Relaxed surfaces of Ag2CdSiTeS3 (Cm)

Miller indices refer to the conventional cell with roughly a = 8.3 Å, b = 8.0 Å, c = 7.2 Å, beta = 124.3°. A slab's termination, or an adsorbate's site, needn't be the most stable one. Unless it was free, the lattice is the bulk crystal's, which may come from another functional.

A (001) slab (6 Ag, 3 Cd, 9 S, 3 Si and 3 Te atoms), relaxed in r2SCAN with the first 13 atoms held:
24
Lattice="5.7202 0 0 -0.2096 5.7163 0 0 0 32.1616" pbc="T T F"
Te -0.045 5.558 11.562
Ag 1.457 1.81 13.121
Ag 3.755 4.194 13.121
S 2.93 0.299 14.573
S 5.32 2.777 14.573
Si 4.207 1.459 15.854
Cd 1.159 4.397 15.904
S 5.451 0.26 17.102
Te 2.822 2.794 17.482
Ag 0.902 1.43 19.041
Ag 4.114 4.763 19.041
S 2.466 0.014 20.493
S 5.587 3.252 20.493
Ag 1.373 1.38 8.272
S -0.048 3.225 8.606
S 2.655 5.309 8.6
Cd 4.235 1.445 9.933
Si 1.341 4.228 9.918
S 2.563 2.997 11.184
Si 1.181 4.383 21.759
Cd 4.099 1.552 21.865
S 2.654 3.443 22.976
Te 5.313 5.4 23.509
Ag 1.313 1.721 23.781

A (010) slab (6 Ag, 3 Cd, 9 S, 3 Si and 3 Te atoms), relaxed in r2SCAN with the first 8 atoms held:
24
Lattice="7.1349 0 0 -2.5385 6.8346 0 0 0 25.7826" pbc="T T F"
S 2.346 0.879 11.17
Ag 4.56 6.774 11.236
Si 3.473 0.259 12.891
S 5.473 0.996 12.891
Cd 5.748 3.552 12.891
Te 1.212 4.588 12.891
Ag 4.56 6.774 14.547
S 2.346 0.879 14.613
S 4.92 4.325 7.084
Ag 2.689 4.027 7.718
Te 6.241 1.093 8.651
Si 5.767 3.602 8.822
S 0.673 4.397 8.902
Cd 1.368 6.778 9.42
Ag 2.341 3.395 10.602
S 4.745 4.242 10.637
S 4.745 4.242 15.146
Ag 2.341 3.395 15.18
Cd 1.368 6.778 16.363
S 0.673 4.397 16.88
Si 5.767 3.602 16.96
Te 6.241 1.093 17.132
Ag 2.689 4.027 18.064
S 4.92 4.325 18.699

A (001) slab (6 Ag, 3 Cd, 9 S, 3 Si and 3 Te atoms), relaxed in r2SCAN with the first 11 atoms held:
24
Lattice="5.7202 0 0 -0.2096 5.7163 0 0 0 30.6027" pbc="T T F"
Te -0.045 5.558 11.562
Ag 1.457 1.81 13.121
Ag 3.755 4.194 13.121
S 2.93 0.299 14.573
S 5.32 2.777 14.573
Si 4.207 1.459 15.854
Cd 1.159 4.397 15.904
S 5.451 0.26 17.102
Te 2.822 2.794 17.482
Ag 0.902 1.43 19.041
Ag 4.114 4.763 19.041
Ag 0.841 1.075 7.47
Ag 4.467 4.837 7.47
S 0.06 3.091 8.587
S 2.424 5.543 8.587
Cd 4.248 1.419 9.925
Si 1.335 4.228 9.935
S 2.596 3.012 11.126
S 2.472 0.019 20.432
S 5.583 3.245 20.432
Si 1.178 4.379 21.724
Cd 3.992 1.665 21.871
S 2.366 3.234 23.016
Te 5.711 0.009 23.341

A (111) slab (8 Ag, 4 Cd, 12 S, 4 Si and 4 Te atoms), relaxed in r2SCAN with the first 14 atoms held:
32
Lattice="5.7202 0 0 2.644 10.3421 0 0 0 26.5943" pbc="T T F"
Si 4.17 2.792 10.809
S 3.058 0.978 11.105
Ag 7.266 9.327 11.485
Te 5.346 7.316 11.982
Cd 7.009 5.099 12.358
S 5.447 3.01 12.524
Ag 1.2 0.939 12.849
S 2.717 9.177 13.745
Si 3.96 7.479 14.082
S 2.848 5.665 14.378
Ag 4.412 3.672 14.757
Te 2.493 1.661 15.255
Cd 6.799 9.786 15.631
S 5.237 7.697 15.796
S 5.699 10.017 7.295
S 5.997 6.543 7.554
Si 6.632 8.416 8.104
Te 5.299 2.505 8.567
Ag 6.907 4.67 8.885
Cd 1.45 0.528 9.089
S 2.619 8.566 9.298
Ag 4.324 6.551 9.451
S 3.021 4.576 10.53
Ag 1.512 5.903 16.61
S 5.622 3.641 16.97
Si 1.04 1.85 17.331
Ag 3.655 7.663 17.622
S 2.712 10.276 17.599
Cd 3.549 4.216 18.388
Ag 3.884 0.768 18.704
S 2.059 2.172 19.175
Te 2.13 6.344 19.287

A (110) slab (12 Ag, 6 Cd, 18 S, 6 Si and 6 Te atoms), relaxed in r2SCAN with the first 22 atoms held:
48
Lattice="7.1296 0 0 2.5508 10.484 0 0 0 29.9396" pbc="T T F"
S 2.129 1.228 11.477
S 6.969 6.47 11.477
Cd 4.486 0.553 12.38
Cd 2.197 5.795 12.38
Te 5.753 2.921 13.165
Te 3.463 8.163 13.165
Ag 1.215 1.958 13.742
Ag 6.055 7.2 13.742
S 2.343 4.158 14.411
S 7.184 9.4 14.411
Si 4.364 3.826 15.064
Si 9.204 9.068 15.064
S 0.527 0.379 15.622
S 5.367 5.621 15.622
Ag 3.058 0.255 15.901
Ag 7.898 5.497 15.901
S 4.26 2.388 16.657
S 1.971 7.63 16.657
Cd 6.618 1.713 17.56
Cd 4.329 6.955 17.56
Te 7.884 4.08 18.345
Te 5.595 9.322 18.345
Te 3.451 2.023 7.7
Te 7.959 7.294 7.68
Cd 6.586 9.838 7.775
Ag 3.142 6.606 8.991
Ag 5.781 1.416 9.104
S 7.445 3.194 9.076
S 4.954 8.356 9.268
Si 2.191 2.686 9.866
Si 6.943 7.874 9.908
S 3.271 4.506 10.4
S 8.002 9.706 10.455
Ag 5.818 4.221 10.676
Ag 3.38 9.619 10.77
Ag 3.285 3.102 18.983
Ag 8.211 8.27 19.014
S 6.691 0.107 19.562
S 4.569 5.346 19.578
Si 4.145 10.416 20.244
Si 6.549 4.775 20.361
Ag 5.128 1.711 20.828
Ag 3.153 6.933 20.834
S 2.648 1.583 20.931
S 7.794 6.497 21.014
Cd 6.025 8.101 21.136
S 3.954 9.057 21.922
S 6.364 3.537 21.953
